Relaxed structures from a DFT study of these cases:
- (dimethylamino)trimethylsilane adsorbed on TiN(111), with a full layer of NH in the places of the next N
- the reaction N-H* + SiMe3(NMe2) → N-SiMe3* + HNMe2 (SiMe3(NMe2) = (dimethylamino)trimethylsilane) on TiN(111), with a full layer of NH in the places of the next N

They can include metastable forms and reference structures, such as a clean host or a free molecule. Learned potentials proposed many of the starting structures, and made any amorphous part.

A slab (C5H27N49O12SiTi48), relaxed in r2SCAN+rVV10 with the first 48 atoms held:
142
Lattice="10.3475 0 0 -5.1737 8.9612 0 0 0 30" pbc="T T F"
O 1.725 0 6
O 6.898 0 6
O -0.862 1.494 6
O 4.312 1.494 6
O 1.725 2.987 6
O 6.898 2.987 6
O -0.862 4.481 6
O 4.312 4.481 6
O -3.449 5.974 6
O 1.725 5.974 6
O -0.862 7.468 6
O 4.312 7.468 6
Ti 3.449 0 6.95
Ti 8.623 0 6.95
Ti 0.862 1.494 6.95
Ti 6.036 1.494 6.95
Ti -1.725 2.987 6.95
Ti 3.449 2.987 6.95
Ti 0.862 4.481 6.95
Ti 6.036 4.481 6.95
Ti -1.725 5.974 6.95
Ti 3.449 5.974 6.95
Ti -4.312 7.468 6.95
Ti 0.862 7.468 6.95
N 0 0 8.17
N 5.174 0 8.17
N 2.587 1.494 8.17
N 7.761 1.494 8.17
N 0 2.987 8.17
N 5.174 2.987 8.17
N -2.587 4.481 8.17
N 2.587 4.481 8.17
N 0 5.974 8.17
N 5.174 5.974 8.17
N -2.587 7.468 8.17
N 2.587 7.468 8.17
Ti 1.725 0 9.389
Ti 6.898 0 9.389
Ti -0.862 1.494 9.389
Ti 4.312 1.494 9.389
Ti 1.725 2.987 9.389
Ti 6.898 2.987 9.389
Ti -0.862 4.481 9.389
Ti 4.312 4.481 9.389
Ti -3.449 5.974 9.389
Ti 1.725 5.974 9.389
Ti -0.862 7.468 9.389
Ti 4.312 7.468 9.389
N 3.449 0 10.612
N 8.623 0 10.61
N 0.863 1.493 10.61
N 6.036 1.494 10.612
N -1.725 2.988 10.611
N 3.45 2.986 10.61
N 0.862 4.481 10.611
N 6.037 4.482 10.609
N -1.724 5.975 10.611
N 3.45 5.975 10.611
N -4.311 7.468 10.612
N 0.862 7.468 10.611
Ti -0.001 0 11.834
Ti 2.586 1.494 11.834
Ti 7.763 1.494 11.834
Ti 0.002 2.987 11.833
Ti 5.176 2.992 11.834
Ti 2.587 4.48 11.83
Ti 7.759 4.481 11.835
Ti 0.001 5.976 11.835
Ti 5.174 5.974 11.835
Ti -2.585 7.469 11.839
Ti 2.59 7.469 11.833
Ti -0.001 8.96 11.837
N 1.723 2.987 13.048
N -0.863 4.48 13.05
N 1.725 5.975 13.049
N 1.728 0 13.055
N -0.863 1.492 13.052
N 4.31 1.492 13.05
N 6.898 2.988 13.052
N 4.312 4.482 13.051
N -3.449 5.973 13.053
N -0.863 7.47 13.059
N 4.312 7.468 13.052
N 1.726 8.96 13.05
Ti 3.455 0.001 14.31
Ti 0.86 1.492 14.28
Ti 6.036 1.497 14.278
Ti -1.723 2.99 14.283
Ti 3.449 2.989 14.273
Ti 0.864 4.477 14.28
Ti 6.039 4.483 14.291
Ti -1.722 5.977 14.284
Ti 3.449 5.972 14.281
Ti 0.86 7.471 14.288
Ti 6.033 7.467 14.282
Ti 3.448 8.959 14.288
N 7.759 1.493 15.35
N -0.001 0.001 15.358
N 5.177 0.003 15.356
N 2.585 1.498 15.355
N 0.001 2.987 15.357
N 5.172 2.987 15.353
N -2.585 4.482 15.359
N 2.586 4.479 15.356
N 0.004 5.969 15.352
N 5.173 5.974 15.359
N -2.589 7.466 15.362
N 2.584 7.467 15.359
H 5.3 0.079 16.366
H 2.562 1.548 16.367
H 7.765 1.49 16.362
H -0.005 2.983 16.372
H 5.121 2.98 16.365
H -2.571 4.504 16.374
H 2.586 4.475 16.37
H 0.027 5.937 16.364
H 5.17 5.977 16.374
H -2.614 7.448 16.377
H 2.568 7.424 16.372
H -5.151 8.959 16.372
H 6.819 2.848 17.637
H 8.448 0 17.68
H 3.464 0.379 17.885
H -0.529 7.322 17.873
N 5.438 0.175 18.548
H 4.195 1.871 18.484
H 1.13 7.22 18.47
C 0.16 7.689 18.644
C 4.128 0.795 18.653
C 6.833 2.756 18.726
C 8.367 0.093 18.766
H 9.236 0.66 19.115
H 7.748 3.235 19.088
H 5.993 3.33 19.124
H 3.269 8.054 19.199
Si 6.801 0.973 19.286
H 3.65 0.627 19.633
H -0.22 7.349 19.621
C 6.686 0.935 21.159
H 5.783 1.439 21.512
H 1.488 8.871 21.536
H 7.542 1.434 21.621

A slab (C5H27N49O12SiTi48), relaxed in r2SCAN+rVV10 with the first 48 atoms held:
142
Lattice="10.3475 0 0 -5.1737 8.9612 0 0 0 30" pbc="T T F"
O 1.725 0 6
O 6.898 0 6
O -0.862 1.494 6
O 4.312 1.494 6
O 1.725 2.987 6
O 6.898 2.987 6
O -0.862 4.481 6
O 4.312 4.481 6
O -3.449 5.974 6
O 1.725 5.974 6
O -0.862 7.468 6
O 4.312 7.468 6
Ti 3.449 0 6.95
Ti 8.623 0 6.95
Ti 0.862 1.494 6.95
Ti 6.036 1.494 6.95
Ti -1.725 2.987 6.95
Ti 3.449 2.987 6.95
Ti 0.862 4.481 6.95
Ti 6.036 4.481 6.95
Ti -1.725 5.974 6.95
Ti 3.449 5.974 6.95
Ti -4.312 7.468 6.95
Ti 0.862 7.468 6.95
N 0 0 8.17
N 5.174 0 8.17
N 2.587 1.494 8.17
N 7.761 1.494 8.17
N 0 2.987 8.17
N 5.174 2.987 8.17
N -2.587 4.481 8.17
N 2.587 4.481 8.17
N 0 5.974 8.17
N 5.174 5.974 8.17
N -2.587 7.468 8.17
N 2.587 7.468 8.17
Ti 1.725 0 9.389
Ti 6.898 0 9.389
Ti -0.862 1.494 9.389
Ti 4.312 1.494 9.389
Ti 1.725 2.987 9.389
Ti 6.898 2.987 9.389
Ti -0.862 4.481 9.389
Ti 4.312 4.481 9.389
Ti -3.449 5.974 9.389
Ti 1.725 5.974 9.389
Ti -0.862 7.468 9.389
Ti 4.312 7.468 9.389
N 3.449 0 10.61
N 8.623 0 10.611
N 0.863 1.494 10.609
N 6.037 1.494 10.612
N -1.724 2.987 10.612
N 3.45 2.988 10.61
N 0.862 4.482 10.612
N 6.037 4.481 10.61
N -1.724 5.974 10.611
N 3.449 5.975 10.612
N -4.312 7.467 10.612
N 0.863 7.467 10.611
Ti 5.173 0.001 11.832
Ti 10.345 0.002 11.834
Ti 2.588 1.497 11.829
Ti 7.761 1.493 11.835
Ti 0.003 2.986 11.833
Ti 5.176 2.987 11.834
Ti -2.588 4.483 11.837
Ti 2.585 4.48 11.835
Ti 0 5.975 11.836
Ti 5.175 5.975 11.839
Ti -2.584 7.465 11.834
Ti 2.588 7.47 11.838
N 1.725 0 13.042
N 6.901 0.001 13.054
N 4.312 1.495 13.05
N 9.484 1.491 13.052
N 1.725 2.989 13.051
N 6.898 2.985 13.051
N -0.863 4.483 13.053
N 4.311 4.48 13.052
N -3.447 5.974 13.057
N 1.724 5.973 13.051
N -0.864 7.466 13.053
N 4.31 7.47 13.056
Ti 3.452 0.003 14.274
Ti 0.866 1.499 14.273
Ti 6.04 1.492 14.287
Ti -1.72 2.984 14.274
Ti 3.451 2.989 14.285
Ti 0.86 4.484 14.288
Ti 6.037 4.477 14.285
Ti -1.732 5.979 14.305
Ti 3.445 5.975 14.286
Ti 0.858 7.469 14.275
Ti 6.034 7.465 14.282
Ti 3.459 8.959 14.306
N 2.585 1.49 15.348
N 0.009 0.003 15.357
N 5.173 0 15.354
N 7.763 1.495 15.362
N 0.001 2.987 15.353
N 5.175 2.987 15.36
N 2.587 4.482 15.36
N 7.761 4.475 15.356
N 0 5.976 15.361
N 5.172 5.971 15.351
N -2.589 7.476 15.357
N 2.582 7.466 15.356
H 0.154 0.028 16.361
H 2.572 1.468 16.361
H 7.767 1.496 16.377
H -0.011 2.979 16.368
H 5.18 2.986 16.375
H 7.784 4.407 16.367
H 2.585 4.48 16.375
H 5.152 5.937 16.363
H -0.003 5.981 16.376
H 2.513 7.454 16.367
H -2.637 7.614 16.362
H -0.003 8.949 16.369
H -3.289 5.953 17.528
H 4.218 7.596 17.529
H 3.504 0.693 18.043
H 1.393 1.888 18.032
H -0.076 1.086 18.584
C 6.918 5.912 18.611
C 4.253 7.432 18.61
H -1.608 7.983 18.598
N -3.527 8.841 18.605
C 0.998 1.17 18.762
H 6.335 5.014 18.837
H 3.782 6.466 18.815
C -2.088 8.948 18.771
H -2.45 5.787 19.078
H 3.641 8.199 19.092
Si 6.015 7.426 19.232
H 3.377 0.341 19.774
H 1.147 1.606 19.763
C 6.004 7.406 21.108
H 5.498 6.517 21.494
H -3.328 7.406 21.513
H 5.487 8.279 21.513

A slab (C5H27N49O12SiTi48), relaxed in r2SCAN+rVV10 with the first 48 atoms held:
142
Lattice="10.3475 0 0 -5.1737 8.9612 0 0 0 30" pbc="T T F"
O 1.725 0 6
O 6.898 0 6
O -0.862 1.494 6
O 4.312 1.494 6
O 1.725 2.987 6
O 6.898 2.987 6
O -0.862 4.481 6
O 4.312 4.481 6
O -3.449 5.974 6
O 1.725 5.974 6
O -0.862 7.468 6
O 4.312 7.468 6
Ti 3.449 0 6.95
Ti 8.623 0 6.95
Ti 0.862 1.494 6.95
Ti 6.036 1.494 6.95
Ti -1.725 2.987 6.95
Ti 3.449 2.987 6.95
Ti 0.862 4.481 6.95
Ti 6.036 4.481 6.95
Ti -1.725 5.974 6.95
Ti 3.449 5.974 6.95
Ti -4.312 7.468 6.95
Ti 0.862 7.468 6.95
N 0 0 8.17
N 5.174 0 8.17
N 2.587 1.494 8.17
N 7.761 1.494 8.17
N 0 2.987 8.17
N 5.174 2.987 8.17
N -2.587 4.481 8.17
N 2.587 4.481 8.17
N 0 5.974 8.17
N 5.174 5.974 8.17
N -2.587 7.468 8.17
N 2.587 7.468 8.17
Ti 1.725 0 9.389
Ti 6.898 0 9.389
Ti -0.862 1.494 9.389
Ti 4.312 1.494 9.389
Ti 1.725 2.987 9.389
Ti 6.898 2.987 9.389
Ti -0.862 4.481 9.389
Ti 4.312 4.481 9.389
Ti -3.449 5.974 9.389
Ti 1.725 5.974 9.389
Ti -0.862 7.468 9.389
Ti 4.312 7.468 9.389
N 3.449 0 10.612
N 8.623 0.001 10.611
N 0.863 1.494 10.61
N 6.036 1.494 10.612
N -1.725 2.988 10.611
N 3.45 2.986 10.609
N 0.862 4.481 10.61
N 6.037 4.481 10.611
N -1.725 5.974 10.611
N 3.45 5.976 10.61
N -4.311 7.468 10.611
N 0.863 7.468 10.61
Ti 0.002 0.003 11.836
Ti 2.587 1.496 11.832
Ti 7.761 1.497 11.836
Ti -0.001 2.984 11.833
Ti 5.174 2.987 11.834
Ti -2.587 4.482 11.837
Ti 2.592 4.48 11.829
Ti -0.001 5.978 11.833
Ti 5.173 5.976 11.835
Ti -2.587 7.465 11.836
Ti 2.587 7.468 11.832
Ti 0.002 8.96 11.835
N 1.727 2.984 13.045
N -0.868 4.481 13.049
N 1.727 5.978 13.045
N 1.724 0.002 13.051
N -0.862 1.495 13.056
N 4.311 1.495 13.051
N 6.9 2.986 13.054
N 4.312 4.481 13.053
N -3.447 5.975 13.055
N -0.862 7.465 13.056
N 4.312 7.467 13.051
N 1.724 8.96 13.051
Ti 0.864 4.482 14.249
Ti 3.449 0.002 14.278
Ti 8.623 -0.001 14.278
Ti 0.861 1.496 14.293
Ti 6.035 1.496 14.285
Ti -1.719 2.985 14.3
Ti 3.449 2.989 14.287
Ti 6.038 4.482 14.28
Ti -1.72 5.977 14.302
Ti 3.449 5.975 14.288
Ti 0.861 7.468 14.293
Ti 6.035 7.468 14.285
N 2.581 4.481 15.344
N 5.174 0.003 15.356
N 2.587 1.495 15.36
N 7.757 1.49 15.355
N 0.006 2.992 15.353
N 5.175 2.987 15.358
N -2.585 4.481 15.362
N 0.006 5.97 15.353
N 5.174 5.974 15.358
N -2.59 7.473 15.355
N 2.586 7.467 15.36
N -5.173 8.959 15.357
H 10.338 0.009 16.371
H 7.724 1.44 16.367
H 2.589 1.483 16.374
H 5.179 2.986 16.373
H 0.094 3.119 16.356
H 2.524 4.484 16.356
H 7.716 4.473 16.375
H 0.095 5.846 16.356
H 5.177 5.978 16.372
H -2.62 7.522 16.368
H 2.585 7.479 16.374
H -0.011 8.955 16.371
H 8.711 2.813 17.578
H -1.647 6.139 17.57
H 2.341 3.263 18.045
H 2.351 5.684 18.055
H 0.913 2.383 18.587
N 0.72 4.477 18.615
C -1.77 6.019 18.649
H 0.929 6.569 18.604
C 8.574 2.945 18.654
H 7.499 3.025 18.844
C 1.518 3.272 18.771
C 1.528 5.673 18.781
H -2.842 5.949 18.856
H -1.405 6.926 19.138
H 8.925 2.04 19.157
Si -0.902 4.482 19.261
H 1.966 3.182 19.775
H 1.977 5.753 19.785
C -0.899 4.484 21.137
H -0.392 3.603 21.538
H -1.918 4.484 21.534
H -0.393 5.368 21.534

A slab (C5H27N49O12SiTi48), relaxed in r2SCAN+rVV10 with the first 48 atoms held:
142
Lattice="10.3475 0 0 -5.1737 8.9612 0 0 0 30" pbc="T T F"
O 1.725 0 6
O 6.898 0 6
O -0.862 1.494 6
O 4.312 1.494 6
O 1.725 2.987 6
O 6.898 2.987 6
O -0.862 4.481 6
O 4.312 4.481 6
O -3.449 5.974 6
O 1.725 5.974 6
O -0.862 7.468 6
O 4.312 7.468 6
Ti 3.449 0 6.95
Ti 8.623 0 6.95
Ti 0.862 1.494 6.95
Ti 6.036 1.494 6.95
Ti -1.725 2.987 6.95
Ti 3.449 2.987 6.95
Ti 0.862 4.481 6.95
Ti 6.036 4.481 6.95
Ti -1.725 5.974 6.95
Ti 3.449 5.974 6.95
Ti -4.312 7.468 6.95
Ti 0.862 7.468 6.95
N 0 0 8.17
N 5.174 0 8.17
N 2.587 1.494 8.17
N 7.761 1.494 8.17
N 0 2.987 8.17
N 5.174 2.987 8.17
N -2.587 4.481 8.17
N 2.587 4.481 8.17
N 0 5.974 8.17
N 5.174 5.974 8.17
N -2.587 7.468 8.17
N 2.587 7.468 8.17
Ti 1.725 0 9.389
Ti 6.898 0 9.389
Ti -0.862 1.494 9.389
Ti 4.312 1.494 9.389
Ti 1.725 2.987 9.389
Ti 6.898 2.987 9.389
Ti -0.862 4.481 9.389
Ti 4.312 4.481 9.389
Ti -3.449 5.974 9.389
Ti 1.725 5.974 9.389
Ti -0.862 7.468 9.389
Ti 4.312 7.468 9.389
N 3.45 0 10.61
N 8.623 0 10.61
N 0.863 1.495 10.61
N 6.036 1.493 10.611
N -1.725 2.988 10.611
N 3.449 2.988 10.611
N 0.863 4.481 10.612
N 6.036 4.481 10.611
N -1.724 5.975 10.612
N 3.449 5.974 10.612
N -4.311 7.468 10.61
N 0.863 7.467 10.612
Ti 0 0.002 11.829
Ti 5.172 0.001 11.835
Ti 2.588 1.492 11.833
Ti 7.762 1.493 11.833
Ti 0 2.988 11.834
Ti 5.176 2.988 11.834
Ti -2.588 4.483 11.834
Ti 2.585 4.483 11.838
Ti 0.001 5.973 11.839
Ti 5.177 5.976 11.833
Ti -2.587 7.468 11.835
Ti 2.588 7.469 11.835
N 1.725 -0.001 13.05
N -0.863 1.494 13.048
N 4.313 4.482 13.05
N 4.312 7.467 13.05
N 6.898 0 13.05
N 4.311 1.493 13.052
N 1.723 2.989 13.051
N 6.898 2.988 13.051
N -0.859 4.481 13.055
N -3.449 5.974 13.053
N 1.724 5.972 13.058
N -0.863 7.468 13.053
Ti 3.452 0 14.291
Ti 8.625 0.006 14.28
Ti 0.861 1.494 14.273
Ti 6.038 1.493 14.284
Ti -1.727 2.992 14.28
Ti 3.449 2.984 14.278
Ti 0.868 4.48 14.309
Ti 6.035 4.485 14.288
Ti -1.727 5.977 14.283
Ti 3.446 5.971 14.289
Ti -4.312 7.472 14.28
Ti 0.866 7.467 14.284
N 5.172 2.988 15.349
N 0 0.002 15.356
N 5.176 0 15.359
N 2.584 1.494 15.352
N 7.761 1.495 15.356
N -0.002 2.983 15.355
N -2.588 4.482 15.358
N 2.589 4.478 15.356
N -0.002 5.976 15.362
N 5.171 5.976 15.359
N -2.587 7.469 15.359
N 2.59 7.474 15.351
H 0.004 0.008 16.371
H 2.537 1.499 16.365
H 7.758 1.497 16.371
H -0.023 2.933 16.367
H 5.179 2.987 16.362
H 2.712 4.398 16.366
H -2.567 4.483 16.372
H -0.026 5.991 16.376
H 5.157 6.017 16.372
H -2.593 7.467 16.374
H 2.616 7.505 16.364
H 0.015 8.932 16.373
H 4.229 1.618 17.63
H 5.847 4.473 17.692
H 0.868 4.108 17.887
H 2.066 6.118 17.874
H 1.583 2.613 18.499
N 2.844 4.297 18.548
H 3.73 6.203 18.459
C 2.756 5.745 18.641
C 4.223 1.705 18.719
C 1.527 3.692 18.658
C 5.771 4.36 18.777
H 3.369 1.137 19.098
H 5.125 1.215 19.097
H 6.637 3.78 19.11
H 5.857 5.352 19.227
Si 4.199 3.486 19.288
H 1.051 3.873 19.636
H 2.386 6.092 19.62
C 4.078 3.514 21.16
H 3.173 3.009 21.508
H 4.053 4.538 21.542
H 4.932 3.013 21.622

A slab (C5H27N49O12SiTi48), relaxed in r2SCAN+rVV10 with the first 48 atoms held:
142
Lattice="10.3475 0 0 -5.1737 8.9612 0 0 0 30" pbc="T T F"
O 1.725 0 6
O 6.898 0 6
O -0.862 1.494 6
O 4.312 1.494 6
O 1.725 2.987 6
O 6.898 2.987 6
O -0.862 4.481 6
O 4.312 4.481 6
O -3.449 5.974 6
O 1.725 5.974 6
O -0.862 7.468 6
O 4.312 7.468 6
Ti 3.449 0 6.95
Ti 8.623 0 6.95
Ti 0.862 1.494 6.95
Ti 6.036 1.494 6.95
Ti -1.725 2.987 6.95
Ti 3.449 2.987 6.95
Ti 0.862 4.481 6.95
Ti 6.036 4.481 6.95
Ti -1.725 5.974 6.95
Ti 3.449 5.974 6.95
Ti -4.312 7.468 6.95
Ti 0.862 7.468 6.95
N 0 0 8.17
N 5.174 0 8.17
N 2.587 1.494 8.17
N 7.761 1.494 8.17
N 0 2.987 8.17
N 5.174 2.987 8.17
N -2.587 4.481 8.17
N 2.587 4.481 8.17
N 0 5.974 8.17
N 5.174 5.974 8.17
N -2.587 7.468 8.17
N 2.587 7.468 8.17
Ti 1.725 0 9.389
Ti 6.898 0 9.389
Ti -0.862 1.494 9.389
Ti 4.312 1.494 9.389
Ti 1.725 2.987 9.389
Ti 6.898 2.987 9.389
Ti -0.862 4.481 9.389
Ti 4.312 4.481 9.389
Ti -3.449 5.974 9.389
Ti 1.725 5.974 9.389
Ti -0.862 7.468 9.389
Ti 4.312 7.468 9.389
N 3.449 0.001 10.61
N 8.623 0.001 10.611
N 0.862 1.494 10.609
N 6.037 1.495 10.612
N -1.724 2.987 10.612
N 3.45 2.988 10.611
N 0.863 4.481 10.613
N 6.036 4.481 10.611
N -1.724 5.973 10.609
N 3.449 5.975 10.612
N -4.312 7.468 10.61
N 0.863 7.468 10.609
Ti 0.002 0.001 11.832
Ti 5.178 0 11.832
Ti 2.585 1.498 11.833
Ti 7.759 1.495 11.837
Ti 0.001 2.985 11.837
Ti 5.175 2.989 11.837
Ti -2.585 4.482 11.835
Ti 2.59 4.479 11.838
Ti -0.001 5.977 11.833
Ti 5.174 5.976 11.835
Ti -2.588 7.464 11.828
Ti 2.585 7.47 11.836
N 1.721 -0.001 13.045
N 4.314 1.498 13.049
N -0.86 7.464 13.045
N 6.897 0.001 13.057
N -0.861 1.493 13.052
N 1.726 2.986 13.057
N 6.898 2.985 13.054
N -0.863 4.481 13.051
N 4.31 4.48 13.056
N -3.449 5.975 13.053
N 1.724 5.976 13.051
N 4.312 7.468 13.052
Ti 3.45 0 14.248
Ti 8.626 0.001 14.279
Ti 0.865 1.497 14.292
Ti 6.036 1.488 14.301
Ti -1.726 2.99 14.285
Ti 3.446 2.985 14.301
Ti 0.861 4.483 14.278
Ti 6.035 4.481 14.28
Ti -1.725 5.976 14.289
Ti 3.452 5.976 14.286
Ti -4.309 7.47 14.288
Ti 0.864 7.47 14.292
N -2.583 7.473 15.344
N 0.003 0.001 15.36
N 2.588 1.486 15.352
N 7.766 1.495 15.358
N -0.002 2.989 15.356
N 5.173 2.986 15.363
N -2.587 4.481 15.358
N 2.585 4.486 15.356
N 0 5.976 15.36
N 5.175 5.975 15.357
N 2.59 7.467 15.357
N -0.007 8.957 15.353
H 10.338 0.005 16.375
H 2.643 1.341 16.356
H 7.816 1.496 16.37
H 0.009 2.993 16.371
H 5.198 3.025 16.376
H 2.559 4.528 16.369
H 7.757 4.476 16.372
H 0.011 5.965 16.374
H 5.176 5.975 16.372
H -2.543 7.54 16.354
H 2.584 7.48 16.372
H -0.159 8.937 16.356
H 6.1 1.335 17.602
H 3.278 2.961 17.59
H -1.448 6.967 18.017
H -3.555 8.146 18.04
H 0.026 7.776 18.546
N 3.473 0.014 18.594
H 1.546 0.855 18.598
C 6.036 1.44 18.688
C 3.367 2.948 18.68
C -1.044 7.686 18.741
C -3.14 8.855 18.767
H 6.5 2.393 18.959
H 3.927 3.839 18.98
H 6.636 0.648 19.143
H 2.364 3.039 19.104
Si 4.261 1.418 19.271
H -1.177 7.249 19.744
H -3.422 8.497 19.771
C 4.233 1.381 21.147
H 4.745 0.498 21.537
H 3.21 1.368 21.531
H 4.729 2.26 21.568

A slab (C5H27N49O12SiTi48), relaxed in r2SCAN+rVV10 with the first 48 atoms held:
142
Lattice="10.3475 0 0 -5.1737 8.9612 0 0 0 30" pbc="T T F"
O 1.725 0 6
O 6.898 0 6
O -0.862 1.494 6
O 4.312 1.494 6
O 1.725 2.987 6
O 6.898 2.987 6
O -0.862 4.481 6
O 4.312 4.481 6
O -3.449 5.974 6
O 1.725 5.974 6
O -0.862 7.468 6
O 4.312 7.468 6
Ti 3.449 0 6.95
Ti 8.623 0 6.95
Ti 0.862 1.494 6.95
Ti 6.036 1.494 6.95
Ti -1.725 2.987 6.95
Ti 3.449 2.987 6.95
Ti 0.862 4.481 6.95
Ti 6.036 4.481 6.95
Ti -1.725 5.974 6.95
Ti 3.449 5.974 6.95
Ti -4.312 7.468 6.95
Ti 0.862 7.468 6.95
N 0 0 8.17
N 5.174 0 8.17
N 2.587 1.494 8.17
N 7.761 1.494 8.17
N 0 2.987 8.17
N 5.174 2.987 8.17
N -2.587 4.481 8.17
N 2.587 4.481 8.17
N 0 5.974 8.17
N 5.174 5.974 8.17
N -2.587 7.468 8.17
N 2.587 7.468 8.17
Ti 1.725 0 9.389
Ti 6.898 0 9.389
Ti -0.862 1.494 9.389
Ti 4.312 1.494 9.389
Ti 1.725 2.987 9.389
Ti 6.898 2.987 9.389
Ti -0.862 4.481 9.389
Ti 4.312 4.481 9.389
Ti -3.449 5.974 9.389
Ti 1.725 5.974 9.389
Ti -0.862 7.468 9.389
Ti 4.312 7.468 9.389
N 3.449 0 10.611
N 8.624 0.002 10.61
N 0.863 1.494 10.611
N 6.036 1.495 10.611
N -1.724 2.988 10.611
N 3.449 2.987 10.611
N 0.862 4.48 10.612
N 6.036 4.481 10.611
N -1.724 5.974 10.611
N 3.45 5.974 10.61
N -4.311 7.469 10.611
N 0.862 7.468 10.609
Ti 2.586 1.495 11.837
Ti 7.759 1.494 11.833
Ti 0.001 2.987 11.838
Ti 5.175 2.989 11.835
Ti -2.586 4.482 11.837
Ti 2.59 4.479 11.834
Ti -0.002 5.977 11.833
Ti 5.173 5.976 11.832
Ti -2.587 7.467 11.835
Ti 2.587 7.472 11.827
Ti -5.172 8.96 11.833
Ti 0.003 8.96 11.831
N 1.725 5.975 13.041
N 6.899 0.002 13.051
N 4.311 1.497 13.052
N 9.484 1.492 13.051
N 1.727 2.987 13.056
N 6.898 2.986 13.051
N -0.864 4.483 13.056
N 4.31 4.479 13.052
N -3.446 5.975 13.054
N -0.863 7.466 13.052
N 4.312 7.469 13.05
N -3.449 8.96 13.051
Ti 8.625 0.003 14.286
Ti 0.865 1.491 14.284
Ti 6.034 1.497 14.288
Ti 3.442 2.994 14.305
Ti 8.619 2.987 14.284
Ti 0.86 4.477 14.28
Ti 6.031 4.483 14.275
Ti -1.717 5.971 14.306
Ti 3.452 5.979 14.273
Ti -4.307 7.469 14.288
Ti 0.866 7.472 14.272
Ti -1.72 8.958 14.276
N 2.585 7.464 15.348
N 0.001 0.002 15.36
N 5.175 -0.001 15.354
N 2.589 1.487 15.355
N 7.76 1.495 15.36
N -0.002 2.984 15.35
N 5.174 2.989 15.361
N 2.584 4.49 15.355
N 7.755 4.479 15.355
N 0.009 5.976 15.356
N 5.173 5.975 15.353
N -2.586 7.469 15.361
H 0.005 0.003 16.375
H 2.611 1.425 16.366
H 7.759 1.495 16.375
H -0.022 2.952 16.363
H 5.173 2.994 16.376
H 7.688 4.461 16.367
H 2.533 4.628 16.36
H 0.157 6.003 16.36
H 5.17 5.965 16.367
H 2.565 7.438 16.361
H -2.577 7.47 16.376
H -0.005 8.951 16.368
H 1.898 2.978 17.524
H -0.96 4.626 17.518
H 3.52 6.646 18.063
H 1.435 7.867 18.074
C 1.725 2.918 18.602
C -0.929 4.462 18.598
H 3.562 4.963 18.584
N 1.654 5.845 18.61
H -0.05 7.077 18.6
H 1.121 2.025 18.791
H -1.412 3.502 18.803
C 3.095 5.93 18.777
C 1.023 7.142 18.788
H 2.688 2.767 19.096
H -1.532 5.236 19.079
Si 0.831 4.434 19.226
H 3.392 6.26 19.787
H 1.171 7.557 19.798
C 0.812 4.406 21.102
H 0.296 3.52 21.481
H 1.825 4.395 21.512
H 0.3 5.282 21.509
